Relaxed structures: Pmmn CuTe(001) on Imma Zn2SnO4(001) [spinel (100)]

6 cells of CuTe(001) on 2 of Zn2SnO4(001), with [100] along [010]; the film is strained by +0.1% and −2.4% in the plane and +0.6% along its normal. The learned potential PET-MAD placed the film on the substrate, for up to three pairs of terminations. DFT then relaxed up to 6 Å on each side of the interface, with the rest of the substrate held and the rest of the film rigid, and the same atoms of each slab alone.

The interface (24 Cu, 96 O, 24 Sn, 24 Te and 48 Zn atoms), relaxed in r2SCAN+rVV10:
216
Lattice="0 6.236 0 -11.9688 0 0 0 0 51.2" pbc="T T F"
O -10.653 1.557 6.844
O -7.306 1.557 6.843
O -4.669 1.557 6.844
O -1.321 1.557 6.843
O -10.633 4.676 6.781
O -7.325 4.676 6.778
O -4.649 4.676 6.781
O -1.34 4.676 6.778
Sn -5.986 3.121 6.99
Sn -0.002 3.121 6.99
Sn -5.986 6.23 6.99
Sn -0.002 6.23 6.99
Zn -8.977 4.674 7.958
Zn -2.993 4.674 7.958
O -5.989 0.104 8.997
O -0.005 0.104 8.997
Zn -10.449 1.557 8.99
Zn -7.514 1.558 8.985
Zn -4.465 1.557 8.99
Zn -1.53 1.558 8.985
O -5.988 3.012 8.997
O -0.004 3.012 8.997
O -8.98 0.082 9.111
O -2.996 0.082 9.111
O -8.981 3.032 9.112
O -2.996 3.032 9.112
Zn -5.985 4.676 10.023
Zn -0.001 4.676 10.023
O -10.368 1.558 11.157
O -7.586 1.558 11.159
O -4.384 1.558 11.157
O -1.602 1.558 11.159
Sn -8.976 3.117 11.162
Sn -2.992 3.117 11.162
O -10.366 4.675 11.203
O -7.588 4.677 11.203
O -4.382 4.675 11.203
O -1.604 4.677 11.203
Sn -8.977 6.235 11.162
Sn -2.993 6.235 11.162
Zn -5.984 1.559 12.386
Zn 0 1.559 12.386
O -8.977 3.224 13.202
O -2.992 3.224 13.202
O -8.977 6.13 13.202
O -2.992 6.13 13.202
Zn -10.473 4.677 13.329
Zn -7.481 4.677 13.329
Zn -4.488 4.677 13.329
Zn -1.496 4.677 13.329
O -5.984 3.224 13.456
O 0 3.224 13.456
O -5.984 6.13 13.456
O 0 6.13 13.456
Zn -8.977 1.559 14.272
Zn -2.992 1.559 14.272
Sn -5.984 0 15.494
Sn 0 0 15.494
O -10.57 1.559 15.5
O -7.384 1.559 15.5
O -4.585 1.559 15.5
O -1.399 1.559 15.5
Sn -5.984 3.118 15.494
Sn 0 3.118 15.494
O -10.57 4.677 15.488
O -7.384 4.677 15.488
O -4.585 4.677 15.488
O -1.399 4.677 15.488
Zn -8.977 4.677 16.716
Zn -2.992 4.677 16.716
O -5.984 0.106 17.532
O 0 0.106 17.532
O -5.984 3.013 17.532
O 0 3.013 17.532
Zn -10.473 1.559 17.659
Zn -7.481 1.559 17.659
Zn -4.488 1.559 17.659
Zn -1.496 1.559 17.659
O -8.977 0.106 17.786
O -2.992 0.106 17.786
O -8.977 3.013 17.786
O -2.992 3.013 17.786
Zn -5.984 4.677 18.602
Zn 0 4.677 18.602
Sn -8.977 0 19.824
Sn -2.992 0 19.824
O -10.376 1.559 19.818
O -7.577 1.559 19.818
O -4.391 1.559 19.818
O -1.593 1.559 19.818
Sn -8.977 3.118 19.824
Sn -2.992 3.118 19.824
O -10.376 4.677 19.83
O -7.577 4.677 19.83
O -4.391 4.677 19.83
O -1.593 4.677 19.83
Zn -5.984 1.559 21.046
Zn 0 1.559 21.046
O -8.977 3.224 21.862
O -2.992 3.224 21.862
O -8.977 6.13 21.862
O -2.992 6.13 21.862
Zn -10.473 4.677 21.989
Zn -7.481 4.677 21.989
Zn -4.488 4.677 21.989
Zn -1.496 4.677 21.989
O -5.984 3.224 22.116
O 0 3.224 22.116
O -5.984 6.13 22.116
O 0 6.13 22.116
Zn -8.977 1.559 22.932
Zn -2.992 1.559 22.932
O -10.57 4.677 24.148
O -7.384 4.677 24.148
O -4.585 4.677 24.148
O -1.399 4.677 24.148
Sn -5.984 0 24.154
Sn 0 0 24.154
O -10.57 1.559 24.159
O -7.384 1.559 24.159
O -4.585 1.559 24.159
O -1.399 1.559 24.159
Sn -5.984 3.118 24.154
Sn 0 3.118 24.154
Zn -8.977 4.677 25.376
Zn -2.992 4.677 25.376
O -5.978 0.111 26.19
O -0.006 0.111 26.19
O -5.978 3.008 26.19
O -0.006 3.008 26.19
Zn -10.482 1.559 26.312
Zn -7.471 1.559 26.312
Zn -4.486 1.559 26.325
Zn -1.498 1.559 26.325
O -8.976 0.118 26.406
O -2.992 0.108 26.446
O -8.977 3 26.405
O -2.992 3.011 26.446
Zn -5.971 4.678 27.245
Zn -0.013 4.678 27.245
Sn -8.976 3.134 28.427
O -10.37 4.678 28.428
O -7.582 4.678 28.428
Sn -8.976 6.222 28.427
O -10.348 1.56 28.496
O -7.604 1.56 28.496
O -4.369 1.56 28.523
O -1.615 1.56 28.523
Sn -2.992 3.125 28.479
O -4.38 4.678 28.475
O -1.604 4.678 28.475
Sn -2.992 6.231 28.48
Zn -11.955 1.56 29.838
Zn -5.997 1.56 29.837
O -8.976 3.315 30.487
O -8.976 6.043 30.487
O -2.992 3.299 30.559
Zn -10.638 4.678 30.574
Zn -7.314 4.678 30.574
Zn -4.662 4.678 30.587
Zn -1.321 4.678 30.587
O -2.992 6.06 30.56
O -11.952 3.23 30.791
O -6 3.23 30.791
O -11.952 6.127 30.791
O -6.001 6.127 30.79
Zn -8.976 1.561 31.089
Zn -2.993 1.561 31.245
Te -5.029 1.576 33.443
Te -0.961 1.576 33.444
Te -8.98 4.693 33.597
Te -4.959 4.695 33.617
Te -1.032 4.695 33.617
Te -8.98 1.576 33.749
Cu -2.995 1.578 35.122
Cu -11.025 4.694 35.233
Cu -6.935 4.693 35.233
Cu -10.995 1.576 35.268
Cu -6.966 1.577 35.267
Cu -2.996 4.694 35.27
Cu -4.955 0.103 35.757
Cu -1.036 0.102 35.758
Cu -4.955 3.05 35.757
Cu -1.036 3.051 35.758
Cu -8.98 3.313 35.894
Cu -8.98 6.077 35.892
Te -11.028 0.024 37.443
Te -6.932 0.024 37.443
Te -2.996 0.017 37.44
Te -11.028 3.129 37.444
Te -6.931 3.129 37.444
Te -2.996 3.135 37.44
Te -8.98 1.577 40.681
Te -4.99 1.577 40.681
Te -1 1.577 40.681
Te -8.98 4.694 40.681
Te -4.99 4.694 40.681
Te -1 4.694 40.681
Cu -10.972 1.585 42.328
Cu -6.982 1.585 42.328
Cu -2.993 1.585 42.328
Cu -10.972 4.703 42.328
Cu -6.982 4.703 42.328
Cu -2.993 4.703 42.328
Cu -8.98 0.021 42.905
Cu -4.991 0.021 42.905
Cu -1.001 0.021 42.905
Cu -8.98 3.139 42.905
Cu -4.991 3.139 42.905
Cu -1.001 3.139 42.905
Te -10.978 0.015 44.561
Te -6.988 0.015 44.561
Te -2.999 0.015 44.561
Te -10.978 3.133 44.561
Te -6.988 3.133 44.561
Te -2.999 3.133 44.561

The strained slab of Pmmn CuTe(001) alone (24 Cu and 24 Te atoms), relaxed in r2SCAN+rVV10:
48
Lattice="0 6.236 0 -11.9688 0 0 0 0 24" pbc="T T F"
Te -8.979 1.574 6.562
Te -4.99 1.574 6.562
Te -1 1.574 6.563
Te -8.979 4.693 6.565
Te -4.99 4.692 6.565
Te -1 4.691 6.564
Cu -10.975 1.574 8.208
Cu -6.985 1.577 8.208
Cu -2.995 1.568 8.208
Cu -10.974 4.689 8.209
Cu -6.985 4.686 8.21
Cu -2.996 4.695 8.209
Cu -8.979 0.017 8.777
Cu -4.99 0.017 8.779
Cu -1 0.014 8.78
Cu -8.98 3.129 8.78
Cu -4.989 3.128 8.779
Cu -1.001 3.132 8.777
Te -10.973 0.014 10.414
Te -6.985 0.014 10.413
Te -2.995 0.013 10.418
Te -10.975 3.133 10.416
Te -6.984 3.133 10.417
Te -2.995 3.132 10.413
Te -8.98 1.573 13.557
Te -4.99 1.573 13.557
Te -1.001 1.573 13.557
Te -8.98 4.691 13.557
Te -4.99 4.691 13.557
Te -1.001 4.691 13.557
Cu -10.972 1.581 15.205
Cu -6.982 1.581 15.205
Cu -2.993 1.581 15.205
Cu -10.972 4.699 15.205
Cu -6.982 4.699 15.205
Cu -2.993 4.699 15.205
Cu -8.981 0.017 15.781
Cu -4.991 0.017 15.781
Cu -1.002 0.017 15.781
Cu -8.981 3.135 15.781
Cu -4.991 3.135 15.781
Cu -1.002 3.135 15.781
Te -10.978 0.012 17.438
Te -6.989 0.012 17.438
Te -2.999 0.012 17.438
Te -10.978 3.13 17.438
Te -6.989 3.13 17.438
Te -2.999 3.13 17.438

The interface (24 Cu, 96 O, 24 Sn, 24 Te and 48 Zn atoms), relaxed in r2SCAN+rVV10:
216
Lattice="0 6.236 0 -11.9688 0 0 0 0 51.2" pbc="T T F"
Zn -8.99 4.676 6.611
Zn -3.006 4.676 6.611
O -5.989 0.123 6.86
O -0.004 0.123 6.86
O -5.986 2.992 6.861
O -0.002 2.992 6.861
O -8.98 0.202 7.05
O -2.995 0.202 7.05
Zn -10.66 1.557 7.003
Zn -7.3 1.558 6.997
Zn -4.675 1.557 7.003
Zn -1.316 1.558 6.997
O -8.98 2.913 7.048
O -2.995 2.913 7.048
Zn -5.988 4.676 7.726
Zn -0.003 4.676 7.726
O -10.338 4.675 9.086
O -7.616 4.677 9.089
O -4.354 4.675 9.086
O -1.631 4.677 9.089
Sn -8.977 0.018 9.16
Sn -2.993 0.018 9.16
O -10.362 1.558 9.162
O -7.593 1.558 9.163
O -4.377 1.558 9.162
O -1.608 1.558 9.163
Sn -8.977 3.098 9.159
Sn -2.992 3.098 9.159
Zn -5.984 1.558 10.36
Zn 0.001 1.558 10.36
O -8.977 3.232 11.192
O -2.993 3.232 11.192
O -8.977 6.123 11.193
O -2.993 6.123 11.193
Zn -10.473 4.677 11.287
Zn -7.481 4.677 11.287
Zn -4.488 4.677 11.287
Zn -1.496 4.677 11.287
O -5.984 3.224 11.414
O 0 3.224 11.414
O -5.984 6.13 11.414
O 0 6.13 11.414
Zn -8.977 1.559 12.23
Zn -2.992 1.559 12.23
O -10.57 4.677 13.446
O -7.384 4.677 13.446
O -4.585 4.677 13.446
O -1.399 4.677 13.446
Sn -5.984 0 13.452
Sn 0 0 13.452
O -10.57 1.559 13.457
O -7.384 1.559 13.457
O -4.585 1.559 13.457
O -1.399 1.559 13.457
Sn -5.984 3.118 13.452
Sn 0 3.118 13.452
Zn -8.977 4.677 14.673
Zn -2.992 4.677 14.673
O -5.984 0.106 15.49
O 0 0.106 15.49
O -5.984 3.013 15.49
O 0 3.013 15.49
Zn -10.473 1.559 15.617
Zn -7.481 1.559 15.617
Zn -4.488 1.559 15.617
Zn -1.496 1.559 15.617
O -8.977 0.106 15.743
O -2.992 0.106 15.743
O -8.977 3.013 15.743
O -2.992 3.013 15.743
Zn -5.984 4.677 16.559
Zn 0 4.677 16.559
Sn -8.977 0 17.781
Sn -2.992 0 17.781
O -10.376 1.559 17.776
O -7.577 1.559 17.776
O -4.391 1.559 17.776
O -1.593 1.559 17.776
Sn -8.977 3.118 17.781
Sn -2.992 3.118 17.781
O -10.376 4.677 17.787
O -7.577 4.677 17.787
O -4.391 4.677 17.787
O -1.593 4.677 17.787
Zn -5.984 1.559 19.003
Zn 0 1.559 19.003
O -8.977 3.224 19.819
O -2.992 3.224 19.819
O -8.977 6.13 19.819
O -2.992 6.13 19.819
Zn -10.473 4.677 19.946
Zn -7.481 4.677 19.946
Zn -4.488 4.677 19.946
Zn -1.496 4.677 19.946
O -5.984 3.224 20.073
O 0 3.224 20.073
O -5.984 6.13 20.073
O 0 6.13 20.073
Zn -8.977 1.559 20.889
Zn -2.992 1.559 20.889
Sn -5.984 0 22.111
Sn 0 0 22.111
O -10.57 1.559 22.117
O -7.384 1.559 22.117
O -4.585 1.559 22.117
O -1.399 1.559 22.117
Sn -5.984 3.118 22.111
Sn 0 3.118 22.111
O -10.57 4.677 22.105
O -7.384 4.677 22.105
O -4.585 4.677 22.105
O -1.399 4.677 22.105
Zn -8.977 4.677 23.333
Zn -2.992 4.677 23.333
O -5.984 0.106 24.149
O 0 0.106 24.149
O -5.984 3.013 24.149
O 0 3.013 24.149
Zn -10.473 1.559 24.276
Zn -7.481 1.559 24.276
Zn -4.488 1.559 24.276
Zn -1.496 1.559 24.276
O -8.977 0.106 24.403
O -2.992 0.106 24.403
O -8.977 3.013 24.403
O -2.992 3.013 24.403
Zn -5.984 4.677 25.219
Zn 0 4.677 25.219
O -10.361 1.559 26.41
O -7.592 1.559 26.409
O -4.382 1.559 26.405
O -1.601 1.559 26.405
Sn -8.976 3.119 26.442
Sn -2.991 3.119 26.432
O -4.385 4.677 26.442
O -1.598 4.677 26.442
Sn -8.976 6.235 26.442
Sn -2.991 6.235 26.432
O -10.366 4.677 26.451
O -7.587 4.677 26.45
Zn -11.966 1.559 27.583
Zn -5.986 1.559 27.581
O -8.975 3.206 28.497
O -2.991 3.208 28.466
O -8.975 6.149 28.497
O -2.991 6.146 28.466
O -11.947 3.217 28.632
O -6.004 3.218 28.63
Zn -10.445 4.677 28.621
Zn -7.506 4.677 28.619
Zn -4.465 4.677 28.599
Zn -1.517 4.677 28.602
O -11.947 6.137 28.632
O -6.004 6.137 28.63
Zn -8.976 1.559 29.628
Zn -2.989 1.559 29.571
Sn -5.969 0.006 30.636
Sn -0.011 0.005 30.639
Sn -5.969 3.113 30.637
Sn -0.011 3.113 30.639
O -4.621 1.559 30.75
O -4.637 4.678 30.705
O -1.343 4.677 30.708
O -10.628 1.559 30.842
O -7.32 1.559 30.842
O -1.359 1.559 30.752
O -10.659 4.677 30.82
O -7.288 4.677 30.822
Te -8.94 3.127 33.685
Te -8.94 6.229 33.685
Te -4.954 -0.001 33.781
Te -0.95 0 33.789
Te -4.954 3.122 33.782
Te -0.95 3.122 33.789
Cu -10.903 0.003 35.385
Cu -6.971 0.005 35.379
Cu -10.903 3.118 35.385
Cu -6.971 3.117 35.38
Cu -2.954 3.124 35.421
Cu -2.953 6.232 35.421
Cu -8.937 1.561 35.903
Cu -8.936 4.679 35.91
Cu -4.975 1.559 35.99
Cu -0.931 1.561 35.998
Cu -4.976 4.68 35.994
Cu -0.93 4.678 36.003
Te -10.89 1.561 37.608
Te -6.981 1.561 37.605
Te -2.955 1.561 37.601
Te -10.891 4.679 37.609
Te -6.981 4.678 37.605
Te -2.955 4.679 37.606
Te -8.937 0.003 40.846
Te -4.947 0.003 40.846
Te -0.958 0.003 40.846
Te -8.937 3.121 40.846
Te -4.947 3.121 40.846
Te -0.958 3.121 40.846
Cu -10.929 0.012 42.493
Cu -6.94 0.012 42.493
Cu -2.95 0.012 42.493
Cu -10.929 3.13 42.493
Cu -6.94 3.13 42.493
Cu -2.95 3.13 42.493
Cu -8.938 1.565 43.07
Cu -4.948 1.565 43.07
Cu -0.959 1.565 43.07
Cu -8.938 4.683 43.07
Cu -4.948 4.683 43.07
Cu -0.959 4.683 43.07
Te -10.935 1.56 44.726
Te -6.946 1.56 44.726
Te -2.956 1.56 44.726
Te -10.935 4.678 44.726
Te -6.946 4.678 44.726
Te -2.956 4.678 44.726
